Relaxed surfaces of Zr2Ni3 (Cmcm)

Miller indices refer to the conventional cell with roughly a = 14.1 Å, b = 4.6 Å, c = 4.6 Å. A slab's termination, or an adsorbate's site, needn't be the most stable one. Unless it was free, the lattice is the bulk crystal's, which may come from another functional.

A (001) slab (12 Ni and 8 Zr atoms), relaxed in RPBE with the first 10 atoms held:
20
Lattice="4.725 0 0 -2.3625 7.1231 0 0 0 22.0267" pbc="T T F"
Ni 1.041 0 9.842
Zr 3.502 1.584 9.842
Ni 1.075 2.871 9.842
Ni -1.287 4.252 9.842
Zr 1.139 5.539 9.842
Ni 3.684 0 12.184
Zr 1.223 1.584 12.184
Ni 3.65 2.871 12.184
Ni 1.287 4.252 12.184
Zr -1.139 5.539 12.184
Zr 1.179 1.611 7.522
Zr -1.184 5.512 7.522
Ni 3.561 0 7.707
Ni 3.568 2.883 7.656
Ni 1.205 4.24 7.656
Ni 1.164 0 14.32
Ni 1.157 2.883 14.371
Ni -1.205 4.24 14.371
Zr 3.546 1.611 14.505
Zr 1.184 5.512 14.505

A (001) slab (12 Ni and 8 Zr atoms), relaxed in RPBE with the first 10 atoms held:
20
Lattice="4.725 0 0 -2.3625 7.1231 0 0 0 22.0267" pbc="T T F"
Zr 1.179 1.611 6.272
Zr -1.184 5.512 6.272
Ni 3.568 2.883 6.406
Ni 1.205 4.24 6.406
Ni 3.561 0 6.457
Ni 1.041 0 8.592
Zr 3.502 1.584 8.592
Ni 1.075 2.871 8.592
Ni -1.287 4.252 8.592
Zr 1.139 5.539 8.592
Zr 1.196 1.582 10.946
Zr -1.166 5.541 10.946
Ni 3.584 2.794 11.008
Ni 1.221 4.329 11.008
Ni 3.602 0 11.158
Ni 1.168 0 13.088
Ni 1.165 2.882 13.128
Ni -1.197 4.241 13.128
Zr 3.54 1.613 13.333
Zr 1.177 5.51 13.333

A (001) slab with H added as an adsorbate (1 H, 24 Ni and 16 Zr atoms), relaxed in RPBE with the first 20 atoms held:
41
Lattice="2.3625 7.1231 0 -9.4501 0 0 0 0 22.0267" pbc="T T F"
Zr -8.271 1.611 6.272
Zr -3.546 1.611 6.272
Zr -5.909 5.512 6.272
Zr -1.184 5.512 6.272
Ni -5.882 2.883 6.406
Ni -1.157 2.883 6.406
Ni -3.52 4.24 6.406
Ni 1.205 4.24 6.406
Ni -5.889 0 6.457
Ni -1.164 0 6.457
Ni -8.409 0 8.592
Ni -3.684 0 8.592
Zr -5.948 1.584 8.592
Zr -1.223 1.584 8.592
Ni -8.375 2.871 8.592
Ni -3.65 2.871 8.592
Ni -6.012 4.252 8.592
Ni -1.287 4.252 8.592
Zr -3.586 5.539 8.592
Zr 1.139 5.539 8.592
Zr -8.26 1.573 10.94
Zr -3.524 1.581 10.948
Zr -5.882 5.543 10.942
Zr -1.168 5.542 10.949
Ni -5.866 2.81 11.024
Ni -1.136 2.791 11.005
Ni -3.504 4.33 11.003
Ni 1.22 4.311 11.018
Ni -5.842 0.007 11.154
Ni 1.236 7.111 11.151
Ni -3.55 -0.001 13.082
Ni -3.55 2.884 13.122
Ni -1.194 4.237 13.123
Ni -5.912 7.121 13.077
Ni -8.288 2.859 13.187
Ni -5.904 4.267 13.193
Zr -5.922 1.627 13.33
Zr -1.175 1.618 13.337
Zr -3.547 5.502 13.339
Zr 1.198 5.495 13.33
H -7.094 3.549 14.243

A (001) slab with H added as an adsorbate (1 H, 24 Ni and 16 Zr atoms), relaxed in RPBE with the first 20 atoms held:
41
Lattice="2.3625 7.1231 0 -9.4501 0 0 0 0 22.0267" pbc="T T F"
Zr -8.271 1.611 6.272
Zr -3.546 1.611 6.272
Zr -5.909 5.512 6.272
Zr -1.184 5.512 6.272
Ni -5.882 2.883 6.406
Ni -1.157 2.883 6.406
Ni -3.52 4.24 6.406
Ni 1.205 4.24 6.406
Ni -5.889 0 6.457
Ni -1.164 0 6.457
Ni -8.409 0 8.592
Ni -3.684 0 8.592
Zr -5.948 1.584 8.592
Zr -1.223 1.584 8.592
Ni -8.375 2.871 8.592
Ni -3.65 2.871 8.592
Ni -6.012 4.252 8.592
Ni -1.287 4.252 8.592
Zr -3.586 5.539 8.592
Zr 1.139 5.539 8.592
Zr -8.258 1.583 10.948
Zr -3.529 1.579 10.942
Zr -5.894 5.547 10.942
Zr -1.167 5.535 10.948
Ni -5.86 2.796 11.013
Ni -1.148 2.804 10.989
Ni -3.507 4.33 11
Ni 1.228 4.316 11.002
Ni -5.844 0.002 11.186
Ni 1.222 7.12 11.158
Ni -8.318 2.862 13.138
Ni -3.591 2.891 13.107
Ni -1.232 4.239 13.122
Ni -5.948 4.251 13.123
Ni -5.907 7.121 13.076
Ni -3.576 0.003 13.171
Zr -5.941 1.633 13.344
Zr -1.213 1.599 13.34
Zr -3.574 5.499 13.343
Zr 1.148 5.516 13.341
H 0.09 7.118 14.337

A (001) slab with H added as an adsorbate (1 H, 24 Ni and 16 Zr atoms), relaxed in RPBE with the first 20 atoms held:
41
Lattice="2.3625 7.1231 0 -9.4501 0 0 0 0 22.0267" pbc="T T F"
Zr -8.271 1.611 6.272
Zr -3.546 1.611 6.272
Zr -5.909 5.512 6.272
Zr -1.184 5.512 6.272
Ni -5.882 2.883 6.406
Ni -1.157 2.883 6.406
Ni -3.52 4.24 6.406
Ni 1.205 4.24 6.406
Ni -5.889 0 6.457
Ni -1.164 0 6.457
Ni -8.409 0 8.592
Ni -3.684 0 8.592
Zr -5.948 1.584 8.592
Zr -1.223 1.584 8.592
Ni -8.375 2.871 8.592
Ni -3.65 2.871 8.592
Ni -6.012 4.252 8.592
Ni -1.287 4.252 8.592
Zr -3.586 5.539 8.592
Zr 1.139 5.539 8.592
Zr -3.519 1.566 10.936
Zr -5.899 5.556 10.935
Zr -8.265 1.598 10.954
Ni -5.852 2.798 10.987
Ni -1.163 2.799 11.022
Ni -3.519 4.326 10.989
Ni 1.233 4.323 11.02
Zr -1.155 5.528 10.955
Ni -5.853 0 11.134
Ni -1.122 0.001 11.198
Ni -8.183 0.003 13.047
Ni -1.28 7.12 13.047
Ni -8.289 2.857 13.148
Ni -3.525 2.88 13.095
Ni -5.928 4.243 13.095
Ni -1.161 4.267 13.148
Zr -5.901 1.633 13.319
Zr -3.538 5.489 13.321
Zr -1.176 1.579 13.408
Zr 1.188 5.545 13.408
H -1.133 0.001 14.719

A (001) slab with S added as an adsorbate (24 Ni, 1 S and 16 Zr atoms), relaxed in RPBE with the first 20 atoms held:
41
Lattice="2.3625 7.1231 0 -9.4501 0 0 0 0 22.0267" pbc="T T F"
Zr -8.271 1.611 6.272
Zr -3.546 1.611 6.272
Zr -5.909 5.512 6.272
Zr -1.184 5.512 6.272
Ni -5.882 2.883 6.406
Ni -1.157 2.883 6.406
Ni -3.52 4.24 6.406
Ni 1.205 4.24 6.406
Ni -5.889 0 6.457
Ni -1.164 0 6.457
Ni -8.409 0 8.592
Ni -3.684 0 8.592
Zr -5.948 1.584 8.592
Zr -1.223 1.584 8.592
Ni -8.375 2.871 8.592
Ni -3.65 2.871 8.592
Ni -6.012 4.252 8.592
Ni -1.287 4.252 8.592
Zr -3.586 5.539 8.592
Zr 1.139 5.539 8.592
Zr -8.253 1.569 10.94
Zr -3.535 1.638 10.924
Zr -1.164 5.592 10.906
Ni -5.9 2.81 11.01
Ni -1.114 2.815 10.972
Zr -5.892 5.535 10.973
Ni -3.457 4.368 11.079
Ni 1.173 4.362 11.074
Ni -5.828 0.006 11.242
Ni 1.221 7.113 11.208
Ni -3.563 0.146 13.122
Ni -8.262 2.856 13.095
Ni -3.587 2.872 13.115
Ni -1.205 4.12 13.079
Ni -5.913 7.115 13.108
Ni -5.919 4.258 13.152
Zr -1.176 1.602 13.312
Zr -5.923 1.644 13.354
Zr -3.552 5.513 13.449
Zr 1.181 5.495 13.439
S -1.187 5.627 14.711

A (001) slab with S added as an adsorbate (24 Ni, 1 S and 16 Zr atoms), relaxed in RPBE with the first 20 atoms held:
41
Lattice="2.3625 7.1231 0 -9.4501 0 0 0 0 22.0267" pbc="T T F"
Zr -8.271 1.611 6.272
Zr -3.546 1.611 6.272
Zr -5.909 5.512 6.272
Zr -1.184 5.512 6.272
Ni -5.882 2.883 6.406
Ni -1.157 2.883 6.406
Ni -3.52 4.24 6.406
Ni 1.205 4.24 6.406
Ni -5.889 0 6.457
Ni -1.164 0 6.457
Ni -8.409 0 8.592
Ni -3.684 0 8.592
Zr -5.948 1.584 8.592
Zr -1.223 1.584 8.592
Ni -8.375 2.871 8.592
Ni -3.65 2.871 8.592
Ni -6.012 4.252 8.592
Ni -1.287 4.252 8.592
Zr -3.586 5.539 8.592
Zr 1.139 5.539 8.592
Zr -8.246 1.567 10.927
Zr -3.528 1.593 10.946
Zr -1.172 5.54 10.947
Zr -5.903 5.559 10.928
Ni -5.863 2.821 11.043
Ni -1.1 2.782 11.026
Ni 1.205 4.307 11.042
Ni -3.554 4.352 11.032
Ni -5.842 0.005 11.119
Ni -1.142 0.003 11.12
Ni -8.277 0.004 13.032
Ni -3.551 0.004 13.09
Ni -3.532 2.867 13.108
Ni -1.217 4.261 13.106
Ni -8.471 2.824 13.177
Ni -5.721 4.312 13.182
Zr -1.225 1.578 13.338
Zr -3.505 5.554 13.34
Zr -5.951 1.683 13.393
Zr 1.22 5.449 13.393
S -7.098 3.562 14.842

A (001) slab with S added as an adsorbate (24 Ni, 1 S and 16 Zr atoms), relaxed in RPBE with the first 20 atoms held:
41
Lattice="2.3625 7.1231 0 -9.4501 0 0 0 0 22.0267" pbc="T T F"
Zr -8.271 1.611 6.272
Zr -3.546 1.611 6.272
Zr -5.909 5.512 6.272
Zr -1.184 5.512 6.272
Ni -5.882 2.883 6.406
Ni -1.157 2.883 6.406
Ni -3.52 4.24 6.406
Ni 1.205 4.24 6.406
Ni -5.889 0 6.457
Ni -1.164 0 6.457
Ni -8.409 0 8.592
Ni -3.684 0 8.592
Zr -5.948 1.584 8.592
Zr -1.223 1.584 8.592
Ni -8.375 2.871 8.592
Ni -3.65 2.871 8.592
Ni -6.012 4.252 8.592
Ni -1.287 4.252 8.592
Zr -3.586 5.539 8.592
Zr 1.139 5.539 8.592
Zr -8.235 1.58 10.937
Zr -3.504 1.578 10.937
Zr -1.137 5.539 10.938
Zr -5.874 5.55 10.936
Ni -5.824 2.806 11.009
Ni -1.117 2.796 10.964
Ni -3.466 4.335 10.977
Ni 1.26 4.31 10.993
Ni -5.764 0.005 11.23
Ni 1.254 7.118 11.169
Ni -8.261 0.003 13.053
Ni -8.338 2.853 13.128
Ni -3.63 2.928 13.065
Ni -1.264 4.195 13.082
Ni -5.974 4.259 13.111
Ni -1.38 7.121 13.182
Zr -5.958 1.641 13.349
Zr -3.586 5.501 13.34
Zr -1.211 1.598 13.401
Zr 1.137 5.495 13.408
S 0.009 7.118 15.01
